Relaxed structures: Fm-3m Co2MnSi(111) on R-3c Al2O3(0001)

4 cells of Co2MnSi(111) on 3 of Al2O3(0001), with [01-1] along [10-10]; the film is strained by +4.4% and +4.4% in the plane and −4.8% along its normal. The learned potential PET-MAD placed the film on the substrate, for up to three pairs of terminations. DFT then relaxed up to 6 Å on each side of the interface, with the rest of the substrate held and the rest of the film rigid, and the same atoms of each slab alone.

The strained slab of Fm-3m Co2MnSi(111) alone (32 Co, 16 Mn and 16 Si atoms), relaxed in r2SCAN+rVV10:
64
Lattice="0 8.2256 0 -7.1236 -4.1128 0 0 0 25.6" pbc="T T F"
Mn -3.592 0.864 6.785
Mn -0.03 2.921 6.785
Mn -3.592 4.977 6.785
Mn -0.03 7.033 6.785
Co -4.78 -1.193 7.666
Co -1.218 0.863 7.666
Co -4.78 2.92 7.666
Co -1.218 4.976 7.666
Si -5.965 -3.248 8.459
Si -2.404 -1.191 8.459
Si -5.965 0.865 8.459
Si -2.404 2.922 8.459
Co -3.59 0.866 9.207
Co -0.029 2.922 9.207
Co -3.59 4.979 9.207
Co -0.029 7.035 9.207
Mn -4.777 -1.19 10.032
Mn -1.216 0.867 10.032
Mn -4.777 2.923 10.032
Mn -1.216 4.98 10.032
Co -5.966 -3.247 10.793
Co -2.404 -1.191 10.793
Co -5.966 0.865 10.793
Co -2.404 2.922 10.793
Si -3.591 0.865 11.586
Si -0.03 2.922 11.586
Si -3.591 4.978 11.586
Si -0.03 7.035 11.586
Co -4.78 -1.194 12.417
Co -1.218 0.863 12.417
Co -4.78 2.919 12.417
Co -1.218 4.976 12.417
Mn -5.967 -3.25 13.183
Mn -2.405 -1.194 13.183
Mn -5.967 0.863 13.183
Mn -2.405 2.919 13.183
Co -3.592 0.863 13.949
Co -0.031 2.919 13.949
Co -3.592 4.976 13.949
Co -0.031 7.032 13.949
Si -4.78 -1.194 14.714
Si -1.218 0.863 14.714
Si -4.78 2.919 14.714
Si -1.218 4.976 14.714
Co -5.967 -3.25 15.48
Co -2.405 -1.194 15.48
Co -5.967 0.863 15.48
Co -2.405 2.919 15.48
Mn -3.592 0.863 16.246
Mn -0.031 2.919 16.246
Mn -3.592 4.976 16.246
Mn -0.031 7.032 16.246
Co -4.78 -1.194 17.012
Co -1.218 0.863 17.012
Co -4.78 2.919 17.012
Co -1.218 4.976 17.012
Si -5.967 -3.25 17.777
Si -2.405 -1.194 17.777
Si -5.967 0.863 17.777
Si -2.405 2.919 17.777
Co -3.592 0.863 18.543
Co -0.031 2.919 18.543
Co -3.592 4.976 18.543
Co -0.031 7.032 18.543

The interface (48 Al, 32 Co, 16 Mn, 72 O and 16 Si atoms), relaxed in r2SCAN+rVV10:
184
Lattice="0 8.2256 0 -7.1236 -4.1128 0 0 0 43.2" pbc="T T F"
Al -2.374 -1.37 7.149
Al -4.748 2.742 7.149
Al 0.001 2.742 7.149
O -6.32 -2.845 7.342
O -4.053 -1.332 7.341
O -6.249 0.062 7.342
O -1.5 0.062 7.342
O -3.945 1.268 7.342
O -6.427 2.781 7.341
O -1.678 2.781 7.341
O -3.874 4.175 7.342
O -1.571 5.381 7.342
Al -2.374 1.37 8.224
Al -4.749 5.483 8.224
Al 0 5.483 8.224
Al -4.749 0 8.488
Al 0 0 8.488
Al -2.374 4.112 8.488
O -5.489 -1.463 9.488
O -3.112 0.089 9.488
O -5.646 1.371 9.489
O -0.896 1.371 9.489
O -3.115 2.649 9.488
O -5.486 4.202 9.488
O -0.737 4.202 9.488
O -3.271 5.484 9.489
O -0.74 6.762 9.488
Al -4.749 2.741 10.363
Al 0 2.741 10.363
Al -2.374 6.854 10.363
Al -4.749 -2.742 10.82
Al -2.375 1.371 10.82
Al 0 5.484 10.82
O -6.396 -2.631 11.665
O -3.829 -1.371 11.665
O -6.396 -0.111 11.665
O -1.647 -0.111 11.665
O -4.022 1.482 11.665
O -6.203 2.742 11.665
O -1.454 2.742 11.665
O -4.022 4.001 11.665
O -1.647 5.595 11.665
Al -4.749 0 12.504
Al 0 0 12.504
Al -2.374 4.113 12.504
Al -2.374 -1.371 12.986
Al -4.749 2.742 12.986
Al 0 2.742 12.986
O -5.476 -1.259 13.824
O -3.295 0 13.824
O -5.476 1.26 13.824
O -0.727 1.259 13.824
O -3.102 2.853 13.824
O -5.669 4.113 13.824
O -0.92 4.113 13.824
O -3.102 5.372 13.824
O -0.727 6.966 13.824
Al -4.749 -2.742 14.662
Al -2.374 1.371 14.662
Al 0 5.484 14.662
Al -4.749 0 15.145
Al 0 0 15.145
Al -2.374 4.113 15.145
O -6.203 -2.742 15.983
O -4.022 -1.482 15.983
O -6.396 0.111 15.983
O -1.647 0.111 15.983
O -3.829 1.371 15.983
O -6.396 2.63 15.983
O -1.647 2.631 15.983
O -4.022 4.224 15.983
O -1.454 5.484 15.983
Al -2.374 -1.371 16.821
Al -4.749 2.742 16.821
Al 0 2.742 16.821
Al -4.749 -2.742 17.304
Al -2.374 1.371 17.304
Al 0 5.484 17.304
O -5.669 -1.371 18.142
O -3.102 -0.111 18.142
O -5.476 1.482 18.142
O -0.727 1.482 18.142
O -3.295 2.742 18.142
O -5.476 4.001 18.142
O -0.727 4.001 18.142
O -3.102 5.595 18.142
O -0.92 6.855 18.142
Al 0 0 18.929
Al -4.749 0 18.988
Al -2.374 4.113 18.996
Al -4.744 2.742 19.465
Al -0.003 2.745 19.466
Al -2.378 6.851 19.465
O -6.376 -2.841 20.269
O -4.017 -1.277 20.317
O -6.22 0.003 20.316
O -1.475 0.011 20.268
O -4.012 1.273 20.318
O -6.394 2.83 20.269
O -1.654 2.837 20.35
O -3.839 4.125 20.352
O -1.634 5.375 20.351
Al -4.756 -2.715 21.281
Al -7.097 1.362 21.277
Al -2.395 1.35 21.279
Al 0 0 21.442
Al -4.749 -0.001 21.608
Al -2.375 4.112 21.624
O -0.891 1.238 22.421
O -5.606 4.262 22.422
O -0.626 6.833 22.418
O -5.471 -1.429 22.453
O -3.152 0.091 22.452
O -5.63 1.334 22.455
O -3.146 2.704 22.539
O -0.771 4.149 22.539
O -3.206 5.485 22.539
Al -0.012 2.586 23.019
Al -4.881 2.825 23.016
Al -2.231 6.926 23.012
Co -7.111 -4.102 24.287
Co -3.845 -2.216 24.446
Co -7.099 0.351 24.435
Co -3.259 1.902 24.447
Mn -2.355 4.129 25.17
Mn -6.043 -1.95 25.334
Mn -2.383 -0.136 25.332
Mn -5.787 2.127 25.339
Co -1.205 2.051 25.933
Co -4.736 4.157 25.936
Co -1.145 6.168 25.934
Co -4.737 0.013 25.961
Si -7.112 -4.101 26.711
Si -3.529 2.077 26.774
Si -0.008 4.139 26.768
Si -3.552 6.158 26.771
Co -5.935 -2.048 27.643
Co -2.359 0.004 27.642
Co -5.922 2.073 27.645
Co -2.363 4.123 27.585
Mn -4.738 0.009 28.348
Mn -1.181 2.066 28.343
Mn -4.737 4.127 28.343
Mn -1.173 6.177 28.343
Co -7.112 -4.099 29.106
Co -3.549 -2.046 29.115
Co -7.112 0.013 29.115
Co -3.548 2.071 29.117
Si -5.923 -2.043 29.969
Si -2.362 0.013 29.969
Si -5.923 2.07 29.969
Si -2.362 4.126 29.969
Co -4.736 0.013 30.735
Co -1.174 2.07 30.735
Co -4.736 4.126 30.735
Co -1.174 6.182 30.735
Mn -7.111 -4.1 31.5
Mn -3.549 -2.043 31.5
Mn -7.111 0.013 31.5
Mn -3.549 2.07 31.5
Co -5.923 -2.043 32.266
Co -2.362 0.013 32.266
Co -5.923 2.07 32.266
Co -2.362 4.126 32.266
Si -4.736 0.013 33.032
Si -1.174 2.07 33.032
Si -4.736 4.126 33.032
Si -1.174 6.182 33.032
Co -7.111 -4.1 33.798
Co -3.549 -2.043 33.798
Co -7.111 0.013 33.798
Co -3.549 2.07 33.798
Mn -5.923 -2.043 34.563
Mn -2.362 0.013 34.563
Mn -5.923 2.07 34.563
Mn -2.362 4.126 34.563
Co -4.736 0.013 35.329
Co -1.174 2.07 35.329
Co -4.736 4.126 35.329
Co -1.174 6.182 35.329
Si -7.111 -4.1 36.095
Si -3.549 -2.043 36.095
Si -7.111 0.013 36.095
Si -3.549 2.07 36.095

The strained slab of Fm-3m Co2MnSi(111) alone (32 Co, 16 Mn and 16 Si atoms), relaxed in r2SCAN+rVV10:
64
Lattice="0 8.2256 0 -7.1236 -4.1128 0 0 0 25.6" pbc="T T F"
Co -7.106 -4.103 6.995
Co -3.544 -2.046 6.995
Co -7.106 0.01 6.995
Co -3.544 2.067 6.995
Mn -5.919 -2.046 7.71
Mn -2.357 0.01 7.71
Mn -5.919 2.067 7.71
Mn -2.357 4.123 7.71
Co -4.731 0.011 8.38
Co -1.169 2.067 8.38
Co -4.731 4.124 8.38
Co -1.169 6.18 8.38
Si -7.107 0.007 9.247
Si -3.546 2.063 9.247
Si -7.107 4.12 9.247
Si -3.546 6.176 9.247
Co -5.922 -2.053 10.074
Co -2.36 0.004 10.074
Co -5.922 2.06 10.074
Co -2.36 4.116 10.074
Mn -4.735 0.003 10.783
Mn -1.174 2.059 10.783
Mn -4.735 4.116 10.783
Mn -1.174 6.172 10.783
Co -7.108 0.006 11.572
Co -3.546 2.062 11.572
Co -7.108 4.119 11.572
Co -3.546 6.175 11.572
Si -5.921 -2.051 12.417
Si -2.36 0.005 12.417
Si -5.921 2.061 12.417
Si -2.36 4.118 12.417
Co -4.734 0.005 13.183
Co -1.172 2.061 13.183
Co -4.734 4.118 13.183
Co -1.172 6.174 13.183
Mn -7.109 0.005 13.949
Mn -3.547 2.061 13.949
Mn -7.109 4.118 13.949
Mn -3.547 6.174 13.949
Co -5.921 -2.051 14.714
Co -2.36 0.005 14.714
Co -5.921 2.061 14.714
Co -2.36 4.118 14.714
Si -4.734 0.005 15.48
Si -1.172 2.061 15.48
Si -4.734 4.118 15.48
Si -1.172 6.174 15.48
Co -7.109 0.005 16.246
Co -3.547 2.061 16.246
Co -7.109 4.118 16.246
Co -3.547 6.174 16.246
Mn -5.921 -2.051 17.012
Mn -2.36 0.005 17.012
Mn -5.921 2.061 17.012
Mn -2.36 4.118 17.012
Co -4.734 0.005 17.777
Co -1.172 2.061 17.777
Co -4.734 4.118 17.777
Co -1.172 6.174 17.777
Si -7.109 0.005 18.543
Si -3.547 2.061 18.543
Si -7.109 4.118 18.543
Si -3.547 6.174 18.543

The interface (48 Al, 32 Co, 16 Mn, 72 O and 16 Si atoms), relaxed in r2SCAN+rVV10:
184
Lattice="0 8.2256 0 -7.1236 -4.1128 0 0 0 43.2" pbc="T T F"
Al -2.374 -1.37 6.853
Al -4.748 2.742 6.853
Al 0.001 2.742 6.853
O -6.32 -2.845 7.046
O -4.053 -1.332 7.045
O -6.249 0.062 7.046
O -1.5 0.062 7.046
O -3.945 1.268 7.046
O -6.427 2.781 7.045
O -1.678 2.781 7.045
O -3.874 4.175 7.046
O -1.571 5.381 7.046
Al -2.374 1.37 7.928
Al -4.749 5.483 7.928
Al 0 5.483 7.928
Al -4.749 0 8.192
Al 0 0 8.192
Al -2.374 4.112 8.192
O -5.489 -1.463 9.192
O -3.112 0.089 9.193
O -5.646 1.371 9.194
O -0.896 1.371 9.194
O -3.115 2.649 9.192
O -5.486 4.202 9.193
O -0.737 4.202 9.193
O -3.271 5.484 9.194
O -0.74 6.762 9.192
Al -4.749 2.741 10.067
Al 0 2.741 10.067
Al -2.374 6.854 10.067
Al -4.749 -2.742 10.524
Al -2.375 1.371 10.524
Al 0 5.484 10.524
O -6.396 -2.631 11.37
O -3.829 -1.371 11.37
O -6.396 -0.111 11.37
O -1.647 -0.111 11.37
O -4.022 1.482 11.37
O -6.203 2.742 11.37
O -1.454 2.742 11.37
O -4.022 4.001 11.37
O -1.647 5.595 11.37
Al -4.749 0 12.208
Al 0 0 12.208
Al -2.374 4.113 12.208
Al -2.374 -1.371 12.691
Al -4.749 2.742 12.691
Al 0 2.742 12.691
O -5.476 -1.259 13.529
O -3.295 0 13.529
O -5.476 1.26 13.529
O -0.727 1.259 13.529
O -3.102 2.853 13.529
O -5.669 4.113 13.529
O -0.92 4.113 13.529
O -3.102 5.372 13.529
O -0.727 6.966 13.529
Al -4.749 -2.742 14.367
Al -2.374 1.371 14.367
Al 0 5.484 14.367
Al -4.749 0 14.849
Al 0 0 14.849
Al -2.374 4.113 14.849
O -6.203 -2.742 15.687
O -4.022 -1.482 15.687
O -6.396 0.111 15.687
O -1.647 0.111 15.687
O -3.829 1.371 15.687
O -6.396 2.63 15.687
O -1.647 2.631 15.687
O -4.022 4.224 15.687
O -1.454 5.484 15.687
Al -2.374 -1.371 16.525
Al -4.749 2.742 16.525
Al 0 2.742 16.525
Al -4.749 -2.742 17.008
Al -2.374 1.371 17.008
Al 0 5.484 17.008
O -5.669 -1.371 17.846
O -3.102 -0.111 17.846
O -5.476 1.482 17.846
O -0.727 1.482 17.846
O -3.295 2.742 17.846
O -5.476 4.001 17.846
O -0.727 4.001 17.846
O -3.102 5.595 17.846
O -0.92 6.855 17.846
Al -4.752 -0.002 18.687
Al -0.004 -0.002 18.68
Al -2.366 4.109 18.668
Al -4.758 2.727 19.147
Al -2.363 -1.353 19.175
Al -0.009 2.756 19.184
O -6.362 -2.8 20.02
O -1.472 0.044 20.002
O -3.999 1.264 19.997
O -6.396 2.863 19.992
O -1.648 2.855 20
O -3.824 4.104 19.958
O -1.632 5.404 20.001
O -4.066 -1.271 20.067
O -6.218 -0.017 20.095
Al -4.698 5.394 20.848
Al -2.372 1.401 20.995
Al -0.008 5.531 21.037
Al -2.369 4.154 21.248
Al -7.122 -4.051 21.281
Al -4.749 0.092 21.299
O -5.605 1.419 22.108
O -3.076 2.746 22.13
O -5.515 4.3 22.085
O -3.288 5.516 22.101
O -0.713 6.88 22.135
O -3.189 0.094 22.181
O -0.874 1.379 22.152
O -0.845 4.275 22.166
Al -4.732 2.826 22.579
Al -2.352 -1.35 22.651
O -5.654 -1.125 23.002
Al -0.363 2.818 22.959
Si -5.561 -0.733 24.63
Si -1.981 1.131 24.778
Si -1.835 5.039 24.785
Si -5.609 3 24.89
Co -4.317 5.124 25.22
Co -0.85 7.196 25.307
Co -0.784 3.079 25.401
Co -4.345 1.071 25.461
Mn -6.725 -3.093 26.04
Mn -3.179 -1.004 26.001
Mn -3.169 3.128 26.027
Mn -6.74 1.049 26.082
Co -5.538 -1.029 26.895
Co -1.978 1.041 26.991
Co -5.54 3.114 27.049
Co -1.985 5.163 26.997
Si -4.348 5.167 27.718
Si -0.803 7.216 27.733
Si -4.349 1.042 27.76
Si -0.785 3.099 27.762
Co -6.723 -3.072 28.515
Co -3.166 -1.019 28.495
Co -6.731 1.055 28.534
Co -3.165 3.112 28.525
Mn -5.538 -1.006 29.284
Mn -1.979 1.052 29.323
Mn -5.537 3.109 29.345
Mn -1.981 5.167 29.326
Co -4.35 1.057 30.127
Co -0.789 3.113 30.127
Co -4.35 5.17 30.127
Co -0.789 7.226 30.127
Si -6.725 -3.056 30.893
Si -3.163 -1 30.893
Si -6.725 1.057 30.893
Si -3.163 3.113 30.893
Co -5.538 -1 31.658
Co -1.976 1.057 31.658
Co -5.538 3.113 31.658
Co -1.976 5.169 31.658
Mn -4.35 1.057 32.424
Mn -0.789 3.113 32.424
Mn -4.35 5.17 32.424
Mn -0.789 7.226 32.424
Co -6.725 -3.056 33.19
Co -3.163 -1 33.19
Co -6.725 1.057 33.19
Co -3.163 3.113 33.19
Si -5.538 -1 33.956
Si -1.976 1.057 33.956
Si -5.538 3.113 33.956
Si -1.976 5.169 33.956
Co -4.35 1.057 34.721
Co -0.789 3.113 34.721
Co -4.35 5.17 34.721
Co -0.789 7.226 34.721
Mn -6.725 -3.056 35.487
Mn -3.163 -1 35.487
Mn -6.725 1.057 35.487
Mn -3.163 3.113 35.487
Co -5.538 -1 36.253
Co -1.976 1.057 36.253
Co -5.538 3.113 36.253
Co -1.976 5.169 36.253

The strained slab of Fm-3m Co2MnSi(111) alone (32 Co, 16 Mn and 16 Si atoms), relaxed in r2SCAN+rVV10:
64
Lattice="0 8.2256 0 -7.1236 -4.1128 0 0 0 25.6" pbc="T T F"
Si -5.462 -0.755 7.079
Si -1.9 1.301 7.079
Si -5.462 3.357 7.079
Si -1.9 5.414 7.079
Co -4.277 1.297 7.692
Co -0.715 3.354 7.692
Co -4.277 5.41 7.692
Co -0.715 7.466 7.692
Mn -6.65 -2.813 8.299
Mn -3.088 -0.757 8.299
Mn -6.65 1.3 8.299
Mn -3.088 3.356 8.299
Co -5.464 -0.759 9.296
Co -1.903 1.297 9.296
Co -5.464 3.353 9.296
Co -1.903 5.41 9.296
Si -4.272 1.306 10.031
Si -0.711 3.362 10.031
Si -4.272 5.418 10.031
Si -0.711 7.475 10.031
Co -6.649 -2.81 10.811
Co -3.087 -0.753 10.811
Co -6.649 1.303 10.811
Co -3.087 3.359 10.811
Mn -5.459 -0.749 11.617
Mn -1.897 1.308 11.617
Mn -5.459 3.364 11.617
Mn -1.897 5.42 11.617
Co -4.27 1.31 12.417
Co -0.708 3.366 12.417
Co -4.27 5.423 12.417
Co -0.708 7.479 12.417
Si -6.644 -2.803 13.183
Si -3.083 -0.747 13.183
Si -6.644 1.31 13.183
Si -3.083 3.366 13.183
Co -5.457 -0.747 13.949
Co -1.895 1.31 13.949
Co -5.457 3.366 13.949
Co -1.895 5.423 13.949
Mn -4.27 1.31 14.714
Mn -0.708 3.366 14.714
Mn -4.27 5.423 14.714
Mn -0.708 7.479 14.714
Co -6.644 -2.803 15.48
Co -3.083 -0.747 15.48
Co -6.644 1.31 15.48
Co -3.083 3.366 15.48
Si -5.457 -0.747 16.246
Si -1.895 1.31 16.246
Si -5.457 3.366 16.246
Si -1.895 5.423 16.246
Co -4.27 1.31 17.012
Co -0.708 3.366 17.012
Co -4.27 5.423 17.012
Co -0.708 7.479 17.012
Mn -6.644 -2.803 17.777
Mn -3.083 -0.747 17.777
Mn -6.644 1.31 17.777
Mn -3.083 3.366 17.777
Co -5.457 -0.747 18.543
Co -1.895 1.31 18.543
Co -5.457 3.366 18.543
Co -1.895 5.423 18.543
